Relaxed structures from a DFT study of atomic Cl adsorbed on bare Si0.5Ge0.5(100), with buckled dimers (p(2×2))

They can include metastable forms and reference structures, such as a clean host or a free molecule. Learned potentials proposed many of the starting structures, and made any amorphous part.

A slab (ClGe28H16Si28, net moment 1 μB), relaxed in r2SCAN+rVV10 with the first 32 atoms held:
73
Lattice="11.0667 0 0 0 11.0667 0 0 0 27" pbc="T T F"
H 3.598 0.842 5.015
H 9.121 0.841 5.006
H 4.704 1.916 5.021
H 10.257 1.954 5.036
H 0.807 3.582 5.037
H 6.372 3.599 5.017
H 1.93 4.685 5.029
H 7.483 4.721 5.046
H 9.133 6.326 5.044
H 3.584 6.371 5
H 4.724 7.489 5.036
H 10.237 7.505 5.044
H 0.831 9.102 5.049
H 6.342 9.119 5.042
H 1.928 10.234 5.017
H 7.467 10.225 5.018
Ge 2.767 0 5.959
Ge 8.3 0 5.959
Si 0 2.767 5.959
Ge 5.533 2.767 5.959
Ge 2.767 5.533 5.959
Si 8.3 5.533 5.959
Si 0 8.3 5.959
Si 5.533 8.3 5.959
Si 1.383 1.383 7.343
Ge 6.917 1.383 7.343
Si 4.15 4.15 7.343
Ge 9.683 4.15 7.343
Si 1.383 6.917 7.343
Si 6.917 6.917 7.343
Ge 4.15 9.683 7.343
Ge 9.683 9.683 7.343
Si 2.714 2.82 8.669
Si 0.04 5.525 8.704
Ge 5.543 5.523 8.719
Ge 2.769 8.261 8.741
Si 8.24 8.324 8.689
Si 5.544 11.055 8.718
Ge 0.009 0.031 8.765
Ge 8.342 2.723 8.79
Ge 4.104 1.403 9.978
Ge 9.643 6.919 9.979
Si 1.353 4.135 10.13
Si 6.95 4.157 10.059
Si 1.423 9.689 10.058
Si 9.722 1.371 10.233
Ge 4.187 6.906 10.222
Ge 6.891 9.68 10.187
Ge 5.573 2.743 11.378
Si 8.281 5.547 11.368
Ge 11.062 8.319 11.389
Si 2.81 11.035 11.364
Si 0.024 2.769 11.564
Ge 2.718 5.5 11.602
Si 5.533 8.298 11.655
Ge 8.345 11.055 11.663
Si 1.434 1.288 12.804
Ge 9.589 4.169 12.886
Si 7.042 6.907 12.879
Si 4.045 9.713 12.869
Ge 6.922 1.505 12.988
Ge 4.15 4.057 12.975
Ge 1.423 7.05 13.01
Si 9.651 9.509 12.987
Si 0.669 10.301 13.625
Si 6.273 4.846 13.658
Si 10.369 6.269 13.669
Si 5.082 0.393 14.048
Ge 3.286 2.083 14.146
Ge 7.896 3.244 14.537
Ge 8.679 7.831 14.502
Ge 2.406 8.815 14.495
Cl 5.574 10.871 15.982

A slab (ClGe28H16Si28, net moment 1 μB), relaxed in r2SCAN+rVV10 with the first 32 atoms held:
73
Lattice="11.0667 0 0 0 11.0667 0 0 0 27" pbc="T T F"
H 3.598 0.842 5.015
H 9.121 0.841 5.006
H 4.704 1.916 5.021
H 10.257 1.954 5.036
H 0.807 3.582 5.037
H 6.372 3.599 5.017
H 1.93 4.685 5.029
H 7.483 4.721 5.046
H 9.133 6.326 5.044
H 3.584 6.371 5
H 4.724 7.489 5.036
H 10.237 7.505 5.044
H 0.831 9.102 5.049
H 6.342 9.119 5.042
H 1.928 10.234 5.017
H 7.467 10.225 5.018
Ge 2.767 0 5.959
Ge 8.3 0 5.959
Si 0 2.767 5.959
Ge 5.533 2.767 5.959
Ge 2.767 5.533 5.959
Si 8.3 5.533 5.959
Si 0 8.3 5.959
Si 5.533 8.3 5.959
Si 1.383 1.383 7.343
Ge 6.917 1.383 7.343
Si 4.15 4.15 7.343
Ge 9.683 4.15 7.343
Si 1.383 6.917 7.343
Si 6.917 6.917 7.343
Ge 4.15 9.683 7.343
Ge 9.683 9.683 7.343
Si 2.712 2.821 8.672
Si 0.042 5.521 8.698
Ge 5.547 5.516 8.726
Ge 2.767 8.262 8.739
Si 8.249 8.318 8.688
Si 5.538 11.062 8.718
Ge 0.002 0.038 8.763
Ge 8.351 2.718 8.79
Ge 4.094 1.399 9.991
Ge 9.649 6.902 9.979
Si 1.408 9.684 10.044
Si 1.347 4.138 10.13
Si 6.956 4.137 10.063
Si 9.73 1.385 10.25
Ge 4.182 6.908 10.222
Ge 6.9 9.692 10.168
Si 2.726 0.007 11.362
Ge 5.534 2.776 11.41
Si 8.278 5.54 11.369
Ge 11.02 8.352 11.366
Si 0.048 2.77 11.589
Ge 2.74 5.479 11.601
Si 5.559 8.3 11.627
Ge 8.343 11.048 11.66
Si 4.114 9.781 12.811
Si 1.492 1.343 12.855
Ge 9.597 4.176 12.893
Si 7.042 6.907 12.871
Ge 1.369 7.01 12.948
Ge 6.978 1.522 13.035
Ge 4.084 4.01 13.043
Si 9.69 9.527 12.956
Si 4.837 0.761 13.663
Si 6.2 4.868 13.654
Si 10.31 6.295 13.673
Si 0.416 10.649 14.003
Ge 2.241 8.981 14.111
Ge 3.097 2.24 14.531
Ge 8.662 7.882 14.488
Ge 7.884 3.309 14.552
Cl 10.99 0.155 15.943

A slab (ClGe28H16Si28, net moment 1 μB), relaxed in r2SCAN+rVV10 with the first 32 atoms held:
73
Lattice="11.0667 0 0 0 11.0667 0 0 0 27" pbc="T T F"
H 3.598 0.842 5.015
H 9.121 0.841 5.006
H 4.704 1.916 5.021
H 10.257 1.954 5.036
H 0.807 3.582 5.037
H 6.372 3.599 5.017
H 1.93 4.685 5.029
H 7.483 4.721 5.046
H 9.133 6.326 5.044
H 3.584 6.371 5
H 4.724 7.489 5.036
H 10.237 7.505 5.044
H 0.831 9.102 5.049
H 6.342 9.119 5.042
H 1.928 10.234 5.017
H 7.467 10.225 5.018
Ge 2.767 0 5.959
Ge 8.3 0 5.959
Si 0 2.767 5.959
Ge 5.533 2.767 5.959
Ge 2.767 5.533 5.959
Si 8.3 5.533 5.959
Si 0 8.3 5.959
Si 5.533 8.3 5.959
Si 1.383 1.383 7.343
Ge 6.917 1.383 7.343
Si 4.15 4.15 7.343
Ge 9.683 4.15 7.343
Si 1.383 6.917 7.343
Si 6.917 6.917 7.343
Ge 4.15 9.683 7.343
Ge 9.683 9.683 7.343
Si 2.716 2.822 8.673
Si 0.04 5.524 8.703
Ge 5.539 5.525 8.723
Ge 2.773 8.255 8.743
Si 8.244 8.319 8.686
Si 5.54 11.057 8.712
Ge 0.009 0.03 8.766
Ge 8.345 2.725 8.786
Ge 4.098 1.388 9.982
Ge 9.637 6.905 9.983
Si 6.944 4.142 10.053
Si 1.362 4.152 10.132
Si 1.417 9.675 10.054
Si 9.731 1.388 10.233
Ge 4.182 6.907 10.24
Ge 6.886 9.68 10.167
Ge 5.5 2.801 11.377
Si 8.233 5.564 11.363
Ge 11.047 8.318 11.39
Si 2.761 11.051 11.37
Si 0.058 2.761 11.565
Ge 2.732 5.485 11.634
Ge 8.356 11.041 11.63
Si 5.546 8.317 11.654
Ge 9.665 4.246 12.834
Si 1.509 1.361 12.856
Si 7.029 6.909 12.877
Si 4.038 9.717 12.869
Ge 6.905 1.454 12.961
Ge 4.136 4.005 12.999
Ge 1.441 7.076 13.014
Si 9.664 9.533 12.984
Si 0.663 10.39 13.612
Si 4.778 0.7 13.656
Si 10.367 6.36 13.677
Si 5.978 5.144 14.047
Ge 7.752 3.422 14.158
Ge 3.123 2.264 14.527
Ge 8.647 7.878 14.493
Ge 2.377 8.867 14.501
Cl 5.505 5.717 15.989

A slab (ClGe28H16Si28, net moment 1 μB), relaxed in r2SCAN+rVV10 with the first 32 atoms held:
73
Lattice="11.0667 0 0 0 11.0667 0 0 0 27" pbc="T T F"
H 3.598 0.842 5.015
H 9.121 0.841 5.006
H 4.704 1.916 5.021
H 10.257 1.954 5.036
H 0.807 3.582 5.037
H 6.372 3.599 5.017
H 1.93 4.685 5.029
H 7.483 4.721 5.046
H 9.133 6.326 5.044
H 3.584 6.371 5
H 4.724 7.489 5.036
H 10.237 7.505 5.044
H 0.831 9.102 5.049
H 6.342 9.119 5.042
H 1.928 10.234 5.017
H 7.467 10.225 5.018
Ge 2.767 0 5.959
Ge 8.3 0 5.959
Si 0 2.767 5.959
Ge 5.533 2.767 5.959
Ge 2.767 5.533 5.959
Si 8.3 5.533 5.959
Si 0 8.3 5.959
Si 5.533 8.3 5.959
Si 1.383 1.383 7.343
Ge 6.917 1.383 7.343
Si 4.15 4.15 7.343
Ge 9.683 4.15 7.343
Si 1.383 6.917 7.343
Si 6.917 6.917 7.343
Ge 4.15 9.683 7.343
Ge 9.683 9.683 7.343
Si 2.708 2.827 8.674
Si 0.046 5.52 8.702
Ge 5.546 5.518 8.724
Ge 2.765 8.26 8.742
Si 8.246 8.317 8.684
Si 5.537 11.064 8.72
Ge 0.007 0.035 8.759
Ge 8.347 2.723 8.787
Ge 4.099 1.414 9.988
Ge 9.655 6.918 9.972
Si 1.351 4.138 10.146
Si 6.962 4.152 10.064
Si 1.417 9.697 10.051
Si 9.735 1.383 10.231
Ge 4.172 6.891 10.222
Ge 6.889 9.675 10.168
Ge 5.55 2.78 11.407
Si 8.325 5.526 11.36
Ge 0.023 8.295 11.37
Si 2.773 11.061 11.37
Si 0.032 2.757 11.589
Ge 2.724 5.494 11.632
Si 5.521 8.309 11.628
Ge 8.33 11.061 11.629
Si 6.961 6.829 12.819
Si 1.5 1.349 12.857
Ge 9.595 4.172 12.885
Si 9.713 9.58 12.925
Si 4.03 9.703 12.866
Ge 6.957 1.496 13.025
Ge 4.065 3.985 13.046
Ge 1.38 7.056 12.976
Si 4.835 0.668 13.65
Si 0.722 10.36 13.62
Si 6.201 4.772 13.663
Si 10.606 5.992 14.073
Ge 8.822 7.686 14.108
Ge 3.127 2.194 14.536
Ge 7.912 3.254 14.545
Ge 2.386 8.803 14.491
Cl 0.004 5.447 16.023
